Relaxed structures from a DFT study of interstitial H in amorphous InGaZnO4 of low density (5.24 g/cm³)

They can include metastable forms and reference structures, such as a clean host or a free molecule. Learned potentials proposed many of the starting structures, and made any amorphous part.

A periodic cell (24 Ga, 1 H, 24 In, 96 O and 24 Zn atoms, charge -1), relaxed in r2SCAN:
169
Lattice="13.4954 0 0 0 13.4954 0 0 0 13.4954" pbc="T T T"
Zn 11.742 1.69 0.074
O 9.779 1.48 0.203
O 4.626 11.12 0.174
O 4.518 0.912 0.334
In 8.928 13.073 0.318
O 9.399 9.808 0.399
O 1.891 12.516 0.434
O 12.584 10.206 0.513
O 12.966 0.199 0.647
Ga 6.216 7.712 0.629
Ga 0.707 5.929 0.694
O 2.496 6.268 0.688
O 1.968 9.503 0.687
Zn 8.511 2.739 0.804
O 6.002 5.836 0.798
O 0.624 4.09 0.955
O 10.657 12.25 1.074
Zn 2.113 2.847 1.216
Ga 10.902 10.446 1.184
Zn 2.978 11.041 1.225
In 5.79 12.498 1.168
Zn 8.423 8.384 1.374
Zn 0.304 9.062 1.49
O 4.597 7.94 1.623
O 3.727 3.643 1.685
In 4.168 5.657 1.825
O 13.331 7.08 1.837
Zn 1.036 0.002 1.904
O 7.796 12.457 1.944
O 11.857 2.112 2.101
O 10.098 7.608 2.278
In 11.637 0.002 2.379
Zn 13.091 3.539 2.426
In 4.464 1.889 2.483
O 8.798 3.198 2.631
Zn 11.504 6.426 2.587
O 2.06 1.446 2.681
O 5.987 10.822 2.844
O 11.46 4.547 2.936
O 5.035 13.48 2.886
Zn 4.797 9.246 2.993
O 11.128 10.219 3.043
O 6.01 3.132 3.128
Ga 10.476 2.737 3.241
O 8.312 9.352 3.21
O 3.325 10.749 3.248
Ga 7.81 11.106 3.213
O 13.267 12.505 3.197
O 10.122 0.83 3.509
O 0.374 9.527 3.46
Ga 10.011 8.824 3.645
O 4.241 5.748 3.849
Zn 0.464 7.477 3.858
Ga 12.707 10.871 3.851
Ga 7.587 2.866 3.976
O 0.348 3.591 4.244
In 4.793 11.944 4.219
O 2.21 7.818 4.368
Zn 2.132 9.758 4.432
O 12.405 6.619 4.547
O 8.931 11.837 4.5
In 1.799 2.249 4.611
Ga 8.95 0.157 4.734
O 3.861 2.538 4.739
In 5.155 4.22 4.812
O 5.016 8.61 4.875
In 12.102 4.511 4.996
O 7.677 1.4 5.092
O 10.523 3.134 5.069
O 7.176 4.035 5.41
In 3.748 7.015 5.441
O 10.341 8.401 5.375
O 6.358 11.147 5.537
O 12.264 11.095 5.615
Zn 10.412 11.612 5.849
Ga 6.256 9.359 5.942
O 4.341 12.934 6.017
O 9.935 0.007 6.347
O 2.073 1.031 6.28
Zn 4.199 1.375 6.254
O 2.135 10.621 6.263
O 4.664 5.41 6.518
In 11.875 7.325 6.494
Zn 10.492 1.897 6.589
O 7.599 8.364 6.696
Zn 2.548 12.543 6.832
O 12.063 5.252 6.949
O 0.03 8.474 6.943
Ga 9.353 8.815 6.878
O 12.292 2.232 7.114
In 7.31 2.915 7.122
In 0.13 10.641 7.162
O 3.008 7.758 7.292
O 9.642 10.575 7.305
In 5.75 11.926 7.391
O 5.421 2.037 7.571
In 0.582 1.3 7.742
O 5.539 9.694 7.715
O 1.038 3.441 7.805
In 3.447 9.738 7.848
Ga 12.745 3.861 7.911
O 0.894 12.628 7.909
Zn 8.849 0.004 8.012
O 8.962 2.06 7.994
Ga 1.333 7.786 8.036
O 10.536 7.935 7.99
Ga 5.093 5.282 8.29
O 3.815 11.809 8.398
O 6.991 13.148 8.385
Zn 6.767 7.978 8.452
O 6.787 4.486 8.573
O 12.434 10.968 8.814
Ga 10.617 10.864 8.86
Zn 1.87 4.609 9.04
O 0.893 6.339 9.039
O 1.666 9.419 8.994
O 3.786 4.404 9.203
O 5.372 6.901 9.183
O 10.043 12.57 9.219
O 8.344 7.09 9.256
In 5.717 1.135 9.414
O 13.4 1.045 9.692
O 12.208 3.797 9.661
Ga 7.823 5.409 9.843
Ga 10.025 7.821 9.87
Zn 8.922 2.412 10.031
In 0.164 12.43 9.954
O 10.033 9.685 10.135
O 9.246 4.32 10.202
Zn 10.935 5.074 10.272
Ga 3.739 12.059 10.257
O 11.582 6.833 10.388
Ga 12.183 2.129 10.505
O 10.485 1.446 10.688
O 7.267 1.647 10.665
O 5.294 12.951 10.667
O 2.34 13.109 10.778
In 0.132 6.792 10.914
Ga 1.884 9.678 10.862
O 3.653 10.297 10.861
Ga 10.46 13.104 10.919
O 4.408 2.066 11.028
Ga 3.666 3.758 10.957
O 1.828 4.06 10.979
Zn 5.276 6.693 11.081
Zn 7.064 12.335 11.319
O 6.946 10.41 11.428
O 0.686 10.931 11.353
O 7.101 5.842 11.509
O 12.148 12.68 11.478
O 1.703 8.018 11.626
O 9.25 7.797 11.711
H 8.474 7.211 11.763
In 8.891 9.918 11.889
O 9.13 12.194 11.855
O 4.621 4.951 11.966
O 12.551 2.755 12.199
Zn 5.213 10.056 12.152
In 5.987 1.594 12.407
Ga 0.679 3.622 12.386
O 0.038 5.54 12.502
O 5.04 8.052 12.473
In 2.847 0.483 12.592
Ga 6.28 4.807 12.816
O 1.782 2.186 12.967
O 6.954 13.351 13.05
In 13.377 11.901 13.068
O 6.973 3.196 13.305
In 3.118 8.057 13.384

A periodic cell (24 Ga, 1 H, 24 In, 96 O and 24 Zn atoms, charge -1), relaxed in HSE06:
169
Lattice="13.4954 0 0 0 13.4954 0 0 0 13.4954" pbc="T T T"
Zn 11.74 1.702 0.071
O 9.772 1.487 0.206
O 4.641 11.135 0.19
O 4.521 0.926 0.315
In 8.929 13.088 0.307
O 9.441 9.774 0.372
O 12.59 10.235 0.509
O 1.876 12.512 0.45
O 12.945 0.187 0.641
Ga 6.21 7.7 0.629
Ga 0.723 5.916 0.691
O 2.509 6.264 0.704
O 1.99 9.493 0.702
Zn 8.513 2.765 0.802
O 5.983 5.825 0.793
O 0.628 4.086 0.96
O 10.625 12.248 1.106
Zn 2.12 2.845 1.224
Ga 10.907 10.452 1.179
Zn 2.987 11.04 1.23
In 5.8 12.511 1.162
Zn 8.451 8.36 1.355
Zn 0.307 9.076 1.476
O 4.605 7.936 1.633
O 3.728 3.64 1.712
In 4.174 5.651 1.838
O 13.344 7.078 1.819
O 7.796 12.445 1.912
Zn 1.014 13.491 1.916
O 11.853 2.11 2.097
O 10.089 7.569 2.295
In 11.624 0.008 2.369
Zn 13.099 3.524 2.435
In 4.48 1.897 2.486
O 8.801 3.203 2.637
Zn 11.522 6.415 2.573
O 2.044 1.445 2.691
O 11.475 4.541 2.938
O 6 10.837 2.858
O 5.027 13.486 2.866
Zn 4.823 9.25 3.005
O 11.139 10.183 3.029
O 6.007 3.139 3.14
Ga 10.48 2.742 3.243
O 8.331 9.359 3.18
Ga 7.824 11.106 3.187
O 13.235 12.507 3.197
O 3.346 10.756 3.268
O 10.135 0.837 3.515
O 0.379 9.538 3.451
Ga 10.008 8.802 3.638
Zn 0.469 7.487 3.84
Ga 12.697 10.866 3.841
O 4.231 5.743 3.855
Ga 7.586 2.873 3.978
In 4.809 11.961 4.213
O 0.353 3.575 4.258
O 2.206 7.821 4.389
Zn 2.136 9.762 4.429
O 8.922 11.844 4.483
In 1.811 2.247 4.612
O 12.421 6.617 4.552
Ga 8.95 0.161 4.72
O 3.862 2.549 4.752
In 5.15 4.227 4.814
O 5.036 8.587 4.879
In 12.117 4.515 4.986
O 7.676 1.395 5.059
O 10.545 3.142 5.064
O 7.163 4.026 5.418
In 3.748 7.021 5.44
O 10.331 8.374 5.369
O 12.257 11.092 5.601
O 6.328 11.15 5.55
Zn 10.399 11.617 5.846
Ga 6.238 9.368 5.96
O 4.322 12.937 6.006
O 9.921 0.009 6.336
O 2.057 1.046 6.283
Zn 4.202 1.38 6.264
O 2.103 10.623 6.274
O 4.67 5.426 6.512
In 11.877 7.316 6.49
Zn 10.487 1.898 6.58
O 7.594 8.396 6.718
Zn 2.527 12.546 6.828
O 12.078 5.245 6.933
Ga 9.36 8.797 6.876
O 0.006 8.476 6.982
O 12.284 2.218 7.129
In 7.298 2.945 7.141
In 0.105 10.646 7.15
O 2.989 7.771 7.28
O 9.67 10.552 7.297
In 5.713 11.927 7.388
O 5.435 2.037 7.58
In 0.572 1.304 7.743
O 5.5 9.71 7.709
O 1.018 3.437 7.824
In 3.421 9.745 7.839
Ga 12.728 3.85 7.907
O 0.871 12.635 7.904
Zn 8.833 0.003 8
O 8.942 2.068 7.982
O 10.535 7.908 7.983
Ga 1.329 7.792 8.05
Ga 5.088 5.302 8.284
O 6.971 13.14 8.345
O 3.792 11.81 8.399
Zn 6.78 7.968 8.459
O 6.784 4.509 8.574
O 12.427 10.976 8.803
Ga 10.612 10.86 8.861
O 1.682 9.408 9.015
Zn 1.856 4.607 9.055
O 0.901 6.357 9.074
O 3.78 4.426 9.188
O 5.374 6.911 9.184
O 10.016 12.555 9.221
O 8.358 7.081 9.259
In 5.745 1.123 9.408
O 13.401 1.036 9.687
O 12.185 3.784 9.651
Ga 7.825 5.411 9.852
Ga 10.033 7.816 9.87
In 0.15 12.43 9.939
Zn 8.934 2.412 10.031
O 10.036 9.679 10.135
O 9.24 4.322 10.221
Zn 10.939 5.062 10.303
Ga 3.741 12.07 10.258
O 11.582 6.83 10.415
Ga 12.19 2.122 10.499
O 5.311 12.941 10.636
O 10.497 1.434 10.682
O 7.287 1.619 10.66
O 2.365 13.124 10.808
Ga 3.689 3.753 10.928
In 0.126 6.814 10.932
Ga 1.887 9.691 10.875
O 3.646 10.32 10.885
Ga 10.456 13.097 10.91
O 4.467 2.086 10.991
O 1.851 4.017 10.978
Zn 5.272 6.695 11.084
O 0.697 10.961 11.343
Zn 7.065 12.332 11.331
O 7.098 5.848 11.511
O 6.959 10.409 11.455
O 12.143 12.669 11.462
O 9.24 7.797 11.702
O 1.672 8.044 11.655
H 8.466 7.215 11.753
O 4.628 4.946 11.947
In 8.898 9.912 11.887
O 9.141 12.194 11.867
O 12.567 2.751 12.188
Zn 5.213 10.06 12.162
In 5.994 1.597 12.391
Ga 0.7 3.603 12.382
O 0.08 5.532 12.491
O 5.018 8.054 12.48
In 2.836 0.464 12.627
Ga 6.275 4.808 12.808
O 1.785 2.17 12.984
O 6.955 13.366 13.049
In 13.374 11.914 13.051
O 6.975 3.199 13.285
In 3.12 8.046 13.404

A periodic cell (24 Ga, 24 In, 96 O and 24 Zn atoms), relaxed in r2SCAN:
168
Lattice="13.4954 0 0 0 13.4954 0 0 0 13.4954" pbc="T T T"
Zn 11.741 1.725 0.086
O 9.769 1.542 0.186
O 4.594 11.081 0.176
O 4.487 0.884 0.308
Ga 5.747 7.54 0.269
In 8.927 13.143 0.319
Zn 9.786 7.891 0.39
O 1.849 12.505 0.444
O 9.357 9.832 0.538
O 12.512 10.232 0.579
O 12.963 0.23 0.67
Ga 0.717 5.92 0.709
O 2.518 6.292 0.664
O 1.886 9.55 0.724
Zn 8.491 2.779 0.81
O 6.104 5.862 0.761
O 0.653 4.094 0.973
O 10.655 12.335 1.097
In 5.811 12.44 1.147
Zn 2.091 2.783 1.218
Zn 2.953 11.063 1.236
Ga 10.851 10.553 1.28
O 4.549 8.018 1.514
O 3.738 3.591 1.612
Zn 0.241 9.09 1.561
In 4.128 5.577 1.806
O 13.375 7.099 1.839
O 7.83 12.386 1.905
Zn 1.01 13.465 1.936
O 11.851 2.166 2.096
O 10.188 7.567 2.223
In 11.636 0.072 2.417
In 4.507 1.858 2.453
Zn 13.126 3.544 2.453
O 8.811 3.297 2.615
O 2.074 1.407 2.678
Zn 11.663 6.454 2.729
O 6.019 10.785 2.782
O 5.1 13.456 2.859
O 11.511 4.57 3
Zn 4.74 9.264 2.964
O 6.018 3.166 3.074
O 11.003 10.178 3.116
O 3.343 10.767 3.236
O 13.204 12.461 3.199
Ga 10.479 2.817 3.251
Ga 7.814 11.139 3.255
O 10.092 0.914 3.487
O 0.335 9.534 3.524
Ga 9.884 8.742 3.65
O 4.249 5.754 3.799
O 8.137 9.346 3.825
Ga 7.592 2.936 3.949
Ga 12.623 10.847 3.904
Zn 0.583 7.52 3.983
In 4.85 11.925 4.21
O 0.404 3.548 4.258
O 2.364 7.926 4.277
Zn 2.117 9.853 4.463
O 8.961 11.928 4.473
In 1.852 2.199 4.623
O 12.551 6.592 4.589
Ga 8.963 0.242 4.749
O 3.917 2.485 4.699
O 5.255 8.514 4.708
In 5.137 4.213 4.788
O 7.682 1.481 5.084
O 10.532 3.162 5.092
In 12.179 4.46 5.055
Ga 6.825 9.239 5.274
O 7.166 4.105 5.372
In 3.872 7.097 5.402
O 10.335 8.231 5.352
O 6.409 11.045 5.462
O 12.235 11.103 5.662
Zn 10.378 11.643 5.874
O 4.441 12.896 6.001
Zn 4.325 1.325 6.22
O 2.142 1.016 6.303
O 2.161 10.655 6.276
O 9.94 0.051 6.355
O 4.624 5.409 6.47
In 11.913 7.306 6.529
Zn 10.521 1.933 6.622
O 7.64 8.381 6.676
Zn 2.603 12.556 6.846
O 0.073 8.49 6.878
Ga 9.409 8.731 6.91
O 12.108 5.247 6.979
O 12.345 2.266 7.085
In 7.35 2.995 7.093
O 3.056 7.819 7.233
In 0.156 10.667 7.181
O 9.683 10.516 7.287
In 5.857 11.766 7.358
O 5.46 2.114 7.55
In 0.621 1.305 7.745
O 1.086 3.446 7.826
Ga 12.795 3.864 7.945
In 3.538 9.76 7.904
O 0.901 12.645 7.924
Zn 8.844 0.049 8.019
O 8.972 2.105 7.997
Ga 1.381 7.823 7.977
O 5.592 9.778 8.021
O 10.582 7.893 8.052
Ga 5.14 5.335 8.217
O 6.987 13.142 8.312
Zn 6.723 8.21 8.45
O 3.827 11.885 8.363
O 6.847 4.593 8.513
O 12.434 10.97 8.83
O 1.669 9.458 8.943
Ga 10.615 10.857 8.854
Zn 1.936 4.66 8.995
O 0.926 6.381 8.995
O 5.391 6.956 9.092
O 10.025 12.565 9.21
O 3.845 4.558 9.262
In 5.761 1.118 9.35
O 8.325 7.279 9.41
O 13.379 1.072 9.681
O 12.209 3.823 9.676
Ga 7.816 5.548 9.835
Zn 8.896 2.473 10.032
Ga 10.035 7.861 10.018
In 0.132 12.466 9.956
O 9.192 4.39 10.211
O 10.005 9.719 10.162
Ga 3.726 12.135 10.197
Zn 10.903 5.077 10.251
Ga 12.171 2.148 10.513
O 11.567 6.825 10.459
O 10.465 1.479 10.665
O 7.289 1.594 10.656
O 5.299 12.977 10.675
Ga 1.825 9.744 10.795
O 3.595 10.364 10.817
O 2.318 13.141 10.769
O 1.816 4.079 10.937
Zn 5.131 6.554 10.916
In 0.13 6.756 10.869
Ga 10.442 13.137 10.898
O 4.449 2.111 10.954
Ga 3.646 3.761 10.956
Zn 7.076 12.366 11.32
O 0.637 10.964 11.365
O 6.942 5.821 11.453
O 12.122 12.73 11.493
O 1.646 8.072 11.559
O 6.94 10.441 11.56
In 8.913 9.988 11.945
O 9.129 12.227 11.869
O 4.517 4.959 12.068
O 9.438 7.913 12.058
Zn 5.132 10.173 12.053
O 12.554 2.776 12.203
O 4.867 8.067 12.264
In 5.948 1.556 12.365
Ga 0.69 3.631 12.362
O 0.08 5.553 12.502
In 2.797 0.452 12.611
Ga 6.248 4.739 12.745
O 1.803 2.21 12.931
In 13.315 11.915 13.088
O 6.948 13.362 13.068
O 6.92 3.167 13.312
In 2.909 8.112 13.296
